Relaxed point defects in CdInPS (R3m)

Each is one defect in a periodic cell, named by the atoms that it adds and removes. Nearby atoms may have rearranged, and its site needn't be the most stable one. Unless it was free, the lattice is the bulk crystal's, which may come from another functional.

Cd in place of one S atom (Cd13In12P12S11, charge -4), loosely relaxed in r2SCAN:
48
Lattice="-8.3271 2.4038 -6.8214 -2.0818 -8.4134 -6.8214 -10.4089 1.2019 6.8214" pbc="T T T"
P -10.498 -6.06 -11.249
In -10.343 -3.631 -10.434
S -10.383 -3.674 -7.866
S -14.331 -3.562 -7.851
S -6.26 -3.617 -7.859
S -4.368 -7.206 -7.723
S -8.424 -0.184 -7.731
Cd -16.601 -4.723 -7.317
Cd -8.302 -4.794 -6.752
Cd -10.496 -1.327 -6.799
Cd -12.421 -4.849 -6.706
Cd -18.771 -3.61 -6.132
P -16.55 -4.839 -4.436
P -18.707 -1.112 -4.445
P -4.137 -4.795 -4.332
P -14.561 -1.195 -4.323
P -10.434 -1.243 -4.263
P -6.219 -1.188 -4.336
P -12.532 2.4 -4.265
P -12.295 -4.933 -4.181
P -8.473 -4.897 -4.22
In -6.281 -5.946 -3.577
In -8.285 -2.472 -3.579
In -16.673 -2.42 -3.614
In -6.232 1.271 -3.619
In -14.506 -5.937 -3.46
In -12.521 -2.513 -3.534
In -4.136 -2.389 -3.528
In -14.675 1.233 -3.536
In -10.436 1.18 -3.456
In -10.434 -6.022 -2.282
S -6.293 1.262 -1.05
S -4.157 -2.4 -0.972
S -12.557 -2.341 -0.99
S -8.16 -2.205 -1.031
S -14.554 1.118 -0.991
S -10.462 1.173 -0.906
Cd -10.299 -3.596 -0.535
Cd -16.648 -0.015 -0.053
Cd -14.581 -3.594 -0.049
Cd -6.266 -3.617 -0.035
Cd -4.321 -0.009 0.02
Cd -12.527 -0.018 0.059
Cd -8.329 0.091 0.119
P -12.459 0.016 2.589
P -8.337 0.23 2.643
In -10.311 -1.193 3.352
Cd -10.438 1.18 6.285

Cd in place of one S atom (Cd13In12P12S11, charge +1, atomic moments summing to 0.4 μB), loosely relaxed in r2SCAN:
48
Lattice="-8.3271 2.4038 -6.8214 -2.0818 -8.4134 -6.8214 -10.4089 1.2019 6.8214" pbc="T T T"
P -10.387 -5.998 -11.065
In -10.407 -3.57 -10.338
S -4.214 -7.182 -7.813
S -14.529 -3.609 -7.795
S -10.39 -3.605 -7.799
S -6.25 -3.615 -7.819
S -8.323 -0.006 -7.781
Cd -16.455 -5.006 -6.863
Cd -8.314 -4.803 -6.87
Cd -10.432 -1.226 -6.856
Cd -12.451 -4.799 -6.839
Cd -8.72 2.222 -6.689
P -16.645 -4.799 -4.339
P -12.461 -4.809 -4.277
P -8.29 -4.795 -4.311
P -4.163 -4.806 -4.31
P -18.727 -1.174 -4.271
P -14.564 -1.212 -4.343
P -10.4 -1.189 -4.317
P -6.24 -1.214 -4.312
P -12.469 2.401 -4.315
In -10.353 -6.064 -3.72
In -14.561 -6.014 -3.533
In -6.224 -6.026 -3.511
In -16.637 -2.392 -3.532
In -12.479 -2.383 -3.53
In -8.333 -2.388 -3.512
In -4.16 -2.407 -3.514
In -14.535 1.178 -3.537
In -10.409 1.196 -3.481
In -6.209 1.178 -3.53
S -8.339 -2.407 -0.979
S -4.16 -2.402 -0.98
S -12.575 -2.32 -1.009
S -14.557 1.091 -1.013
S -10.39 1.221 -0.955
S -6.24 1.217 -0.992
Cd -10.436 -5.985 -0.802
Cd -8.31 0.001 -0.071
Cd -14.583 -3.58 -0.019
Cd -6.249 -3.602 -0.049
Cd -10.514 -3.339 0.034
Cd -16.65 -0.029 -0.022
Cd -12.465 0.022 -0.011
Cd -4.209 -0.01 -0.033
P -8.307 -0.06 2.477
P -12.488 0.002 2.519
In -10.412 -1.178 3.323

Cd in place of one S atom (Cd13In12P12S11, charge -1, atomic moments summing to 0.5 μB), loosely relaxed in r2SCAN:
48
Lattice="-8.3271 2.4038 -6.8214 -2.0818 -8.4134 -6.8214 -10.4089 1.2019 6.8214" pbc="T T T"
P -10.548 -6.051 -10.949
In -10.362 -3.6 -10.327
S -6.247 -3.616 -7.885
S -4.359 -7.174 -7.843
S -14.312 -3.644 -7.803
S -10.376 -3.607 -7.764
S -8.388 -0.008 -7.737
Cd -16.552 -4.842 -7.491
Cd -8.292 -4.82 -6.858
Cd -10.458 -1.23 -6.796
Cd -12.316 -4.856 -6.589
P -16.692 -4.762 -4.627
P -14.53 -1.268 -4.371
P -8.244 -4.795 -4.33
P -4.087 -4.777 -4.335
P -10.422 -1.205 -4.254
P -6.232 -1.175 -4.339
P -18.729 -1.122 -4.314
P -12.525 2.398 -4.257
P -12.248 -4.964 -4.047
In -14.573 -5.901 -3.594
In -16.655 -2.416 -3.627
In -14.62 1.128 -3.565
In -6.234 1.257 -3.62
In -6.149 -5.973 -3.536
In -12.474 -2.506 -3.534
In -8.297 -2.398 -3.545
In -4.17 -2.382 -3.504
In -10.516 1.16 -3.319
In -9.958 -6.128 -2.928
S -4.176 -2.407 -0.967
S -12.604 -2.278 -1.005
S -8.263 -2.326 -0.995
S -14.567 1.045 -1.032
S -6.251 1.221 -1.04
S -10.446 1.191 -0.808
Cd -6.266 -3.663 -0.079
Cd -14.594 -3.595 -0.055
Cd -10.477 -3.316 -0.121
Cd -16.689 -0.031 -0.063
Cd -10.603 -6.032 0.045
Cd -8.286 0.049 0.038
Cd -4.275 -0.027 0.023
Cd -0.462 -0.111 0.147
Cd -12.541 0.013 0.109
P -12.491 0.044 2.61
P -8.31 0.071 2.566
In -10.381 -1.148 3.365

Cd in place of one S atom (Cd13In12P12S11, charge -3, atomic moments summing to 0.5 μB), loosely relaxed in r2SCAN:
48
Lattice="-8.3271 2.4038 -6.8214 -2.0818 -8.4134 -6.8214 -10.4089 1.2019 6.8214" pbc="T T T"
P -10.555 -6.094 -11.087
In -10.36 -3.638 -10.411
S -6.271 -3.623 -7.876
S -4.311 -7.218 -7.767
S -14.311 -3.588 -7.828
S -10.378 -3.638 -7.84
S -8.407 -0.129 -7.774
Cd -16.571 -4.817 -7.412
Cd -8.313 -4.802 -6.798
Cd -10.473 -1.276 -6.802
Cd -12.382 -4.849 -6.667
Cd -18.739 -3.602 -6.326
P -16.621 -4.829 -4.5
P -18.734 -1.173 -4.502
P -14.581 -1.208 -4.351
P -8.363 -4.831 -4.262
P -4.129 -4.799 -4.341
P -10.441 -1.238 -4.26
P -6.219 -1.178 -4.344
P -12.537 2.395 -4.26
P -12.302 -4.942 -4.129
In -6.23 -5.966 -3.551
In -16.686 -2.427 -3.629
In -8.282 -2.415 -3.554
In -6.248 1.258 -3.594
In -14.548 -5.945 -3.512
In -12.538 -2.502 -3.545
In -4.158 -2.402 -3.52
In -14.678 1.207 -3.549
In -10.498 1.15 -3.376
In -10.166 -5.868 -2.482
S -4.167 -2.405 -0.971
S -12.606 -2.308 -1.006
S -8.178 -2.182 -1.007
S -14.55 1.057 -1.009
S -6.258 1.245 -1.022
S -10.46 1.173 -0.847
Cd -10.372 -3.525 -0.602
Cd -14.598 -3.608 -0.057
Cd -6.282 -3.625 -0.06
Cd -0.143 -0.088 -0.133
Cd -16.67 -0.022 -0.06
Cd -4.262 -0.016 0.019
Cd -12.525 -0.016 0.092
Cd -8.308 0.118 0.152
P -12.483 0.004 2.599
P -8.347 0.227 2.69
In -10.338 -1.219 3.3

Cd in place of one P atom (Cd13In12P11S12, charge +1), relaxed in r2SCAN:
48
Lattice="-8.3271 2.4038 -6.8214 -2.0818 -8.4134 -6.8214 -10.4089 1.2019 6.8214" pbc="T T T"
Cd -10.442 -6.026 -11.172
In -10.58 -3.455 -10.411
S -4.2 -7.14 -7.751
S -10.405 -3.586 -7.828
S -6.267 -3.597 -7.797
S -14.573 -3.589 -7.742
S -8.293 -0.017 -7.723
Cd -8.344 -4.806 -6.865
Cd -16.621 -4.829 -6.786
Cd -12.462 -4.732 -6.814
Cd -14.562 -1.197 -6.794
Cd -10.406 -1.232 -6.81
P -16.719 -4.824 -4.26
P -12.495 -4.796 -4.272
P -8.339 -4.828 -4.315
P -4.281 -4.66 -4.297
P -6.177 -1.367 -4.29
P -10.369 -1.281 -4.263
P -18.76 -1.199 -4.267
P -14.575 -1.206 -4.259
P -12.481 2.441 -4.241
In -14.612 -5.962 -3.506
In -10.403 -6.002 -3.517
In -16.683 -2.413 -3.496
In -12.513 -2.421 -3.458
In -6.235 0.965 -3.503
In -14.574 1.188 -3.453
In -6.254 -5.956 -3.445
In -8.268 -2.463 -3.446
In -4.094 -2.362 -3.396
In -10.71 0.974 -3.295
S -10.347 -5.963 -0.945
S -12.478 -2.366 -0.929
S -8.305 -2.406 -0.925
S -4.132 -2.391 -0.877
S -14.53 1.202 -0.924
S -10.363 1.22 -0.866
S -6.207 1.187 -0.947
Cd -14.591 -3.512 0.007
Cd -10.407 -3.546 0.031
Cd -16.59 -0.031 0.012
Cd -8.25 -0.016 0.026
Cd -4.164 -0.003 0.038
Cd -12.484 0.003 0.08
P -12.443 0.029 2.61
P -8.297 -0.004 2.567
In -10.374 -1.225 3.341
Cd -10.401 1.25 6.255

Cd in place of one P atom (Cd13In12P11S12, charge +3), relaxed in r2SCAN:
48
Lattice="-8.3271 2.4038 -6.8214 -2.0818 -8.4134 -6.8214 -10.4089 1.2019 6.8214" pbc="T T T"
In -10.4 -3.256 -10.293
Cd -10.406 -6.008 -9.275
S -4.247 -7.181 -7.8
S -10.414 -3.664 -7.773
S -14.593 -3.593 -7.788
S -6.21 -3.585 -7.781
S -8.342 -0.082 -7.8
Cd -16.659 -4.826 -6.897
Cd -12.606 -4.78 -6.761
Cd -8.225 -4.746 -6.773
Cd -10.474 -1.166 -6.845
P -4.207 -4.794 -4.35
P -16.635 -4.733 -4.356
P -6.256 -1.251 -4.352
P -18.661 -1.225 -4.356
P -12.488 -4.796 -4.258
P -8.315 -4.801 -4.272
P -14.552 -1.19 -4.31
P -10.384 -1.248 -4.329
P -12.522 2.449 -4.33
In -14.59 -5.994 -3.545
In -10.394 -6.002 -3.536
In -6.247 -5.992 -3.472
In -16.598 -2.372 -3.461
In -12.504 -2.397 -3.498
In -8.315 -2.415 -3.471
In -4.154 -2.399 -3.526
In -5.929 1.026 -3.47
In -10.633 1.075 -3.504
In -14.577 1.188 -3.499
S -10.41 -6.009 -0.972
S -12.467 -2.372 -0.976
S -8.328 -2.427 -0.965
S -4.197 -2.422 -0.996
S -14.534 1.209 -0.977
S -6.305 1.23 -0.953
S -10.395 1.215 -0.943
Cd -14.525 -3.569 -0.063
Cd -10.428 -3.6 -0.075
Cd -16.599 0.024 -0.063
Cd -6.269 -3.618 -0.011
Cd -4.17 -0.074 -0.025
Cd -12.531 -0.021 0.027
Cd -8.37 -0.111 0.057
P -12.483 0.006 2.543
P -8.32 -0.005 2.561
In -10.407 -1.227 3.277
Cd -10.459 1.177 6.138

Cd in place of one P atom (Cd13In12P11S12, charge +5), relaxed in r2SCAN:
48
Lattice="-8.3271 2.4038 -6.8214 -2.0818 -8.4134 -6.8214 -10.4089 1.2019 6.8214" pbc="T T T"
In -10.377 -2.968 -10.231
Cd -10.436 -6.027 -8.3
S -8.347 -0.083 -7.851
S -4.244 -7.186 -7.848
S -14.668 -3.562 -7.821
S -10.395 -3.601 -7.802
S -6.111 -3.526 -7.815
Cd -16.704 -4.837 -6.911
Cd -8.05 -4.641 -6.77
Cd -10.478 -1 -6.821
Cd -12.775 -4.676 -6.723
P -4.206 -4.817 -4.4
P -16.599 -4.713 -4.385
P -18.629 -1.209 -4.388
P -6.277 -1.233 -4.403
P -12.458 -4.829 -4.28
P -8.285 -4.784 -4.31
P -10.389 -1.305 -4.346
P -14.542 -1.185 -4.341
P -12.576 2.474 -4.345
In -14.562 -5.995 -3.588
In -10.342 -5.975 -3.56
In -4.181 -2.412 -3.592
In -6.237 -5.976 -3.475
In -16.576 -2.36 -3.476
In -12.532 -2.441 -3.538
In -8.295 -2.414 -3.478
In -14.631 1.184 -3.538
In -10.996 0.867 -3.408
In -5.675 0.91 -3.413
S -4.218 -2.432 -1.056
S -10.406 -6.011 -1.02
S -8.34 -2.507 -1.002
S -12.444 -2.378 -1.021
S -14.527 1.231 -1.023
S -10.441 1.189 -0.98
S -6.232 1.215 -0.984
Cd -14.474 -3.597 -0.113
Cd -10.461 -3.638 -0.094
Cd -16.598 0.084 -0.115
Cd -6.26 -3.611 -0.02
Cd -4.028 -0.155 0
Cd -8.358 -0.308 0.093
Cd -12.699 -0.119 0.064
P -12.497 -0.003 2.537
P -8.334 0.036 2.537
In -10.396 -1.207 3.23
Cd -10.449 1.178 6.025

Cd in place of one P atom (Cd13In12P11S12, charge -1), loosely relaxed in r2SCAN:
48
Lattice="-8.3271 2.4038 -6.8214 -2.0818 -8.4134 -6.8214 -10.4089 1.2019 6.8214" pbc="T T T"
Cd -10.328 -5.975 -11.536
In -10.689 -3.606 -10.311
S -4.195 -7.158 -7.897
S -6.243 -3.6 -7.862
S -8.301 -0.045 -7.895
S -14.602 -3.599 -7.809
S -10.42 -3.496 -7.748
Cd -8.333 -4.809 -6.97
Cd -16.702 -4.814 -6.86
Cd -12.496 -4.686 -6.812
Cd -10.355 -1.105 -6.741
P -8.347 -4.823 -4.436
P -16.803 -4.858 -4.329
P -12.53 -4.723 -4.29
P -4.295 -4.702 -4.335
P -6.216 -1.378 -4.336
P -18.855 -1.301 -4.329
P -14.597 -1.218 -4.315
P -10.365 -1.042 -4.193
P -12.325 2.358 -4.191
In -10.432 -6.023 -3.716
In -14.657 -5.947 -3.595
In -16.718 -2.438 -3.572
In -6.304 -6.015 -3.545
In -8.361 -2.457 -3.546
In -12.455 -2.322 -3.508
In -6.378 0.947 -3.48
In -14.479 1.188 -3.508
In -4.13 -2.39 -3.433
In -10.149 1.346 -3.075
S -10.256 -5.917 -1.214
S -12.498 -2.383 -0.968
S -8.336 -2.427 -0.988
S -14.559 1.188 -0.968
S -4.146 -2.393 -0.907
S -6.153 1.137 -0.922
S -10.41 1.202 -0.603
Cd -12.364 -7.129 -0.492
Cd -14.588 -3.601 -0.044
Cd -10.438 -3.637 -0.038
Cd -6.254 -3.608 -0.036
Cd -8.225 -0.059 0.015
Cd -16.663 -0.007 -0.046
Cd -12.57 -0.044 0.071
Cd -4.049 -0.002 0.084
P -8.269 -0.076 2.537
P -12.477 0.007 2.586
In -10.395 -1.305 3.228

Cd in place of one P atom (Cd13In12P11S12, charge -3), loosely relaxed in r2SCAN:
48
Lattice="-8.3271 2.4038 -6.8214 -2.0818 -8.4134 -6.8214 -10.4089 1.2019 6.8214" pbc="T T T"
In -10.318 -4.123 -11.201
Cd -10.286 -5.924 -9.022
S -4.228 -7.227 -7.8
S -14.503 -3.585 -7.792
S -6.264 -3.613 -7.844
S -8.374 -0.045 -7.805
S -10.409 -3.685 -7.622
Cd -16.609 -4.751 -6.883
Cd -4.235 -4.819 -6.82
Cd -10.431 -1.258 -6.797
Cd -6.292 -1.249 -6.825
Cd -12.521 -4.838 -6.694
Cd -8.276 -4.779 -6.658
Cd -8.458 2.325 -6.539
P -16.638 -4.815 -4.355
P -18.732 -1.182 -4.359
In -6.645 1.526 -4.361
P -4.038 -4.862 -4.295
P -14.559 -1.198 -4.285
P -10.447 -1.198 -4.26
P -6.226 -1.075 -4.299
P -12.507 2.364 -4.26
P -12.503 -4.845 -4.18
P -8.24 -4.763 -4.153
In -10.07 1.395 -4.125
In -16.678 -2.416 -3.608
In -8.293 -2.296 -3.553
In -14.629 -6.036 -3.491
In -10.352 -5.979 -3.465
In -6.13 -6.04 -3.548
In -4.246 -2.457 -3.549
In -12.487 -2.418 -3.477
In -14.584 1.208 -3.481
S -10.409 -6.009 -0.969
S -4.151 -2.393 -0.969
S -8.277 -2.349 -0.975
S -12.503 -2.405 -0.939
S -14.583 1.199 -0.942
S -10.402 1.213 -0.921
S -6.315 1.246 -0.816
Cd -10.339 -3.59 -0.066
Cd -6.223 -3.587 -0.013
Cd -12.475 0.014 -0.001
Cd -4.228 0.016 0.025
Cd -8.371 -0.001 0.116
P -12.531 -0.022 2.538
P -8.364 0.01 2.632
In -10.458 -1.234 3.323

Cd in place of one P atom (Cd13In12P11S12, charge +2, atomic moments summing to 0.5 μB), relaxed in r2SCAN:
48
Lattice="-8.3271 2.4038 -6.8214 -2.0818 -8.4134 -6.8214 -10.4089 1.2019 6.8214" pbc="T T T"
Cd -10.41 -6.014 -11.173
In -10.478 -3.333 -10.258
S -4.216 -7.159 -7.757
S -10.404 -3.607 -7.763
S -6.241 -3.59 -7.759
S -14.581 -3.592 -7.742
S -8.313 -0.048 -7.748
Cd -16.64 -4.827 -6.819
Cd -12.507 -4.761 -6.804
Cd -8.307 -4.789 -6.827
Cd -14.574 -1.202 -6.798
Cd -10.439 -1.204 -6.811
P -16.667 -4.772 -4.283
P -12.493 -4.802 -4.269
P -8.324 -4.816 -4.292
P -4.238 -4.738 -4.293
P -10.377 -1.265 -4.273
P -6.222 -1.303 -4.293
P -18.708 -1.214 -4.288
P -14.559 -1.199 -4.266
P -12.514 2.445 -4.27
In -14.594 -5.988 -3.511
In -10.399 -6.004 -3.527
In -12.512 -2.425 -3.458
In -14.594 1.186 -3.454
In -6.257 -5.975 -3.434
In -16.633 -2.386 -3.448
In -8.292 -2.448 -3.435
In -4.136 -2.388 -3.44
In -6.048 0.997 -3.419
In -10.763 0.98 -3.309
S -10.372 -5.981 -0.952
S -12.475 -2.369 -0.933
S -8.316 -2.414 -0.923
S -4.162 -2.404 -0.916
S -14.534 1.206 -0.93
S -10.376 1.218 -0.888
S -6.243 1.209 -0.929
Cd -10.419 -3.57 -0.003
Cd -14.558 -3.535 0.002
Cd -16.593 -0.002 0.003
Cd -8.295 -0.037 0.026
Cd -4.18 -0.027 0.014
Cd -12.488 0.003 0.065
P -12.473 0.01 2.59
P -8.314 -0.005 2.56
In -10.397 -1.219 3.319
Cd -10.423 1.213 6.195

Cd in place of one P atom (Cd13In12P11S12, charge +4, atomic moments summing to 0.5 μB), relaxed in r2SCAN:
48
Lattice="-8.3271 2.4038 -6.8214 -2.0818 -8.4134 -6.8214 -10.4089 1.2019 6.8214" pbc="T T T"
In -10.405 -3.086 -10.244
Cd -10.443 -6.032 -9.044
S -4.253 -7.179 -7.814
S -10.412 -3.694 -7.789
S -14.608 -3.592 -7.786
S -6.185 -3.569 -7.787
S -8.344 -0.091 -7.817
Cd -16.675 -4.827 -6.902
Cd -8.168 -4.719 -6.758
Cd -10.478 -1.125 -6.849
Cd -12.653 -4.762 -6.735
P -4.227 -4.798 -4.375
P -16.625 -4.728 -4.363
P -6.27 -1.26 -4.373
P -18.655 -1.215 -4.364
P -12.477 -4.797 -4.253
P -8.317 -4.802 -4.273
P -10.382 -1.274 -4.341
P -14.556 -1.193 -4.329
P -12.542 2.463 -4.339
In -14.576 -5.984 -3.554
In -4.144 -2.393 -3.564
In -10.388 -5.997 -3.532
In -6.258 -5.988 -3.459
In -16.597 -2.368 -3.458
In -12.52 -2.397 -3.506
In -8.315 -2.427 -3.458
In -10.738 1.013 -3.482
In -14.585 1.171 -3.505
In -5.794 0.948 -3.426
S -10.414 -6.013 -0.978
S -12.453 -2.366 -0.99
S -8.334 -2.44 -0.965
S -4.203 -2.427 -1.032
S -14.524 1.218 -0.99
S -6.322 1.242 -0.968
S -10.386 1.217 -0.944
Cd -14.503 -3.571 -0.09
Cd -10.438 -3.614 -0.082
Cd -16.593 0.044 -0.088
Cd -6.267 -3.616 -0.026
Cd -4.133 -0.099 -0.025
Cd -12.568 -0.043 0.025
Cd -8.369 -0.161 0.086
P -12.47 0.015 2.531
P -8.312 0.007 2.568
In -10.392 -1.216 3.264
Cd -10.463 1.172 6.083

Cd in place of one P atom (Cd13In12P11S12, charge -2, atomic moments summing to 0.5 μB), loosely relaxed in r2SCAN:
48
Lattice="-8.3271 2.4038 -6.8214 -2.0818 -8.4134 -6.8214 -10.4089 1.2019 6.8214" pbc="T T T"
Cd -10.365 -5.983 -13.52
In -10.503 -4.128 -11.289
Cd -10.003 -5.772 -9.047
S -6.27 -3.62 -7.884
S -4.177 -7.228 -7.808
S -14.504 -3.587 -7.791
S -8.347 -0.002 -7.809
S -10.382 -3.646 -7.595
Cd -16.594 -4.77 -6.881
Cd -4.244 -4.803 -6.856
Cd -6.28 -1.272 -6.857
Cd -10.397 -1.189 -6.804
Cd -12.495 -4.798 -6.722
Cd -8.225 -4.75 -6.629
In -6.745 1.381 -4.466
P -16.746 -4.851 -4.357
P -18.822 -1.256 -4.357
P -4.119 -4.811 -4.323
P -14.587 -1.21 -4.294
P -10.411 -1.153 -4.257
P -6.228 -1.163 -4.325
P -12.449 2.379 -4.256
P -12.542 -4.811 -4.206
P -8.3 -4.793 -4.145
In -16.724 -2.441 -3.639
In -14.68 -6.016 -3.512
In -10.423 -6.017 -3.511
In -6.174 -6.012 -3.532
In -12.489 -2.385 -3.488
In -4.206 -2.428 -3.524
In -8.296 -2.344 -3.535
In -14.556 1.195 -3.487
In -10.182 1.332 -3.541
S -10.346 -5.972 -1.013
S -12.504 -2.406 -0.955
S -4.151 -2.397 -0.959
S -8.279 -2.35 -0.971
S -14.579 1.193 -0.954
S -10.427 1.195 -0.859
S -6.266 1.246 -0.778
Cd -10.347 -3.57 -0.059
Cd -6.229 -3.592 -0.016
Cd -12.52 -0.018 0.02
Cd -4.148 0.002 0.02
Cd -8.322 -0.003 0.097
P -12.514 -0.013 2.548
P -8.354 -0.04 2.614
In -10.467 -1.288 3.308

Cd in place of one In atom (Cd13In11P12S12, charge -1), relaxed in r2SCAN:
48
Lattice="-8.3271 2.4038 -6.8214 -2.0818 -8.4134 -6.8214 -10.4089 1.2019 6.8214" pbc="T T T"
P -10.425 -6.024 -11.115
In -10.403 -3.617 -10.332
S -4.161 -7.218 -7.792
S -14.569 -3.608 -7.811
S -10.407 -3.611 -7.796
S -6.229 -3.597 -7.807
S -8.331 -0.001 -7.794
Cd -16.661 -4.797 -6.842
Cd -12.503 -4.807 -6.824
Cd -8.313 -4.801 -6.831
Cd -10.412 -1.207 -6.846
P -16.654 -4.813 -4.296
P -12.487 -4.823 -4.307
P -8.318 -4.806 -4.316
P -4.144 -4.807 -4.313
P -18.737 -1.209 -4.3
P -14.561 -1.203 -4.315
P -10.407 -1.214 -4.306
P -6.234 -1.19 -4.314
P -12.496 2.407 -4.303
In -14.554 -5.994 -3.526
Cd -10.399 -6.017 -3.492
In -6.252 -5.984 -3.54
In -16.642 -2.401 -3.53
In -12.496 -2.442 -3.538
In -8.308 -2.428 -3.542
In -4.154 -2.4 -3.523
In -14.601 1.205 -3.537
In -10.428 1.186 -3.508
In -6.247 1.208 -3.508
S -12.479 -2.404 -0.982
S -8.33 -2.412 -0.992
S -4.166 -2.404 -0.978
S -14.561 1.207 -0.981
S -10.406 1.2 -0.973
S -6.25 1.203 -0.973
S -10.405 -6.019 -0.911
Cd -12.473 -7.206 -0.019
Cd -14.563 -3.608 -0.036
Cd -10.412 -3.636 -0.026
Cd -6.262 -3.616 -0.034
Cd -16.649 0.012 -0.036
Cd -12.492 -0.004 -0.027
Cd -8.334 -0.027 -0.006
Cd -4.17 0.001 -0.023
P -12.483 -0.001 2.516
P -8.333 -0.005 2.512
In -10.384 -1.205 3.293

In in place of one S atom (Cd12In13P12S11, charge +1), relaxed in r2SCAN:
48
Lattice="-8.3271 2.4038 -6.8214 -2.0818 -8.4134 -6.8214 -10.4089 1.2019 6.8214" pbc="T T T"
P -10.387 -6.032 -11.024
In -10.385 -3.609 -10.299
S -4.282 -7.181 -7.871
S -6.257 -3.637 -7.871
S -10.369 -3.643 -7.754
S -8.305 -0.019 -7.779
S -14.46 -3.708 -7.741
Cd -16.914 -4.659 -7.295
Cd -14.519 -1.298 -6.895
Cd -8.289 -4.867 -6.846
Cd -4.254 -4.759 -6.805
Cd -10.408 -1.252 -6.842
Cd -12.378 -4.859 -6.688
Cd -8.786 2.131 -6.615
P -16.666 -4.792 -4.616
P -14.517 -1.294 -4.363
P -8.222 -4.883 -4.318
P -4.094 -4.808 -4.297
P -10.341 -1.214 -4.302
P -6.216 -1.249 -4.344
P -12.454 2.375 -4.28
P -18.706 -1.184 -4.192
P -12.235 -4.966 -4.036
In -14.587 -5.97 -3.684
In -16.605 -2.476 -3.596
In -8.283 -2.48 -3.556
In -12.422 -2.438 -3.577
In -6.145 1.163 -3.617
In -6.132 -6.029 -3.465
In -4.127 -2.397 -3.518
In -14.527 1.086 -3.547
In -10.406 1.166 -3.434
In -9.869 -6.365 -3.053
In -11.91 -5.11 -1.228
S -6.178 1.192 -1.068
S -8.261 -2.428 -1.001
S -4.129 -2.428 -0.982
S -12.548 -2.288 -0.985
S -14.587 1.192 -1.022
S -10.365 1.199 -0.904
Cd -16.604 -0.052 -0.056
Cd -8.234 0.018 -0.09
Cd -4.243 -0.067 0.018
Cd -12.529 0.136 -0.01
Cd -10.353 -3.075 0.21
P -8.245 -0.072 2.444
P -12.454 -0.004 2.514
In -10.347 -1.141 3.331

In in place of one S atom (Cd12In13P12S11, charge +3), relaxed in r2SCAN:
48
Lattice="-8.3271 2.4038 -6.8214 -2.0818 -8.4134 -6.8214 -10.4089 1.2019 6.8214" pbc="T T T"
P -10.382 -5.995 -11.156
In -10.495 -3.576 -10.314
S -4.238 -7.167 -7.863
S -8.324 -0.082 -7.858
S -14.514 -3.566 -7.844
S -10.381 -3.626 -7.816
S -6.233 -3.604 -7.814
Cd -12.453 -4.798 -6.896
Cd -8.295 -4.789 -6.871
Cd -10.449 -1.248 -6.893
Cd -16.147 -5.091 -6.78
Cd -8.868 2.097 -6.798
In -18.762 -3.614 -6.153
P -14.544 -1.194 -4.351
P -10.389 -1.186 -4.361
P -12.466 2.408 -4.368
P -16.703 -4.79 -4.313
P -12.533 -4.778 -4.336
P -8.322 -4.808 -4.315
P -4.195 -4.799 -4.34
P -18.739 -1.258 -4.31
P -6.248 -1.24 -4.344
In -10.433 -6.029 -3.926
In -14.561 -6.061 -3.561
In -6.248 -6.035 -3.562
In -12.455 -2.368 -3.567
In -8.345 -2.398 -3.563
In -14.519 1.203 -3.573
In -16.573 -2.364 -3.488
In -4.175 -2.414 -3.528
In -6.262 1.107 -3.499
In -10.438 1.183 -3.516
S -12.529 -2.394 -1.037
S -8.255 -2.371 -1.023
S -4.142 -2.394 -1.013
S -14.582 1.153 -1.042
S -10.394 1.212 -0.999
S -6.25 1.239 -0.998
Cd -12.481 0.003 -0.102
Cd -8.3 0.032 -0.076
Cd -4.228 -0.011 -0.079
Cd -14.582 -3.588 -0.034
Cd -6.2 -3.584 -0.047
Cd -10.387 -3.016 0.048
Cd -16.646 -0.024 -0.038
P -12.518 -0.02 2.436
P -8.32 -0.058 2.485
In -10.444 -1.169 3.267

In in place of one S atom (Cd12In13P12S11, charge +5), loosely relaxed in r2SCAN:
48
Lattice="-8.3271 2.4038 -6.8214 -2.0818 -8.4134 -6.8214 -10.4089 1.2019 6.8214" pbc="T T T"
P -10.37 -5.993 -11.2
In -10.61 -3.534 -10.249
S -4.252 -7.169 -7.905
S -14.537 -3.547 -7.858
S -8.331 -0.106 -7.904
S -10.373 -3.644 -7.806
S -6.19 -3.577 -7.783
Cd -12.484 -4.786 -6.95
Cd -8.252 -4.765 -6.898
Cd -10.46 -1.26 -6.927
Cd -16.11 -5.088 -6.763
In -18.745 -3.613 -5.356
P -12.528 -4.769 -4.397
P -8.315 -4.801 -4.36
P -4.241 -4.783 -4.373
P -6.26 -1.286 -4.37
P -14.494 -1.158 -4.377
P -10.371 -1.21 -4.4
P -12.479 2.437 -4.404
P -16.717 -4.778 -4.284
P -18.738 -1.278 -4.279
In -10.422 -6.02 -4.046
In -14.449 -6.122 -3.573
In -6.276 -6.026 -3.564
In -12.439 -2.376 -3.58
In -8.355 -2.424 -3.559
In -14.521 1.229 -3.58
In -4.187 -2.422 -3.521
In -10.579 1.104 -3.516
In -16.461 -2.3 -3.408
In -6.274 0.989 -3.428
S -12.501 -2.412 -1.051
S -14.586 1.196 -1.052
S -8.259 -2.401 -1.033
S -4.135 -2.391 -1.028
S -10.38 1.219 -1.04
S -6.256 1.253 -0.984
Cd -12.489 0.002 -0.174
Cd -14.545 -3.602 -0.057
Cd -6.191 -3.575 -0.068
Cd -16.635 0.016 -0.053
Cd -8.302 0 -0.13
Cd -4.236 -0.02 -0.109
Cd -0.604 -0.353 -0.011
Cd -10.38 -2.995 0.06
P -8.31 -0.054 2.424
P -12.549 -0.036 2.37
In -10.441 -1.044 3.249
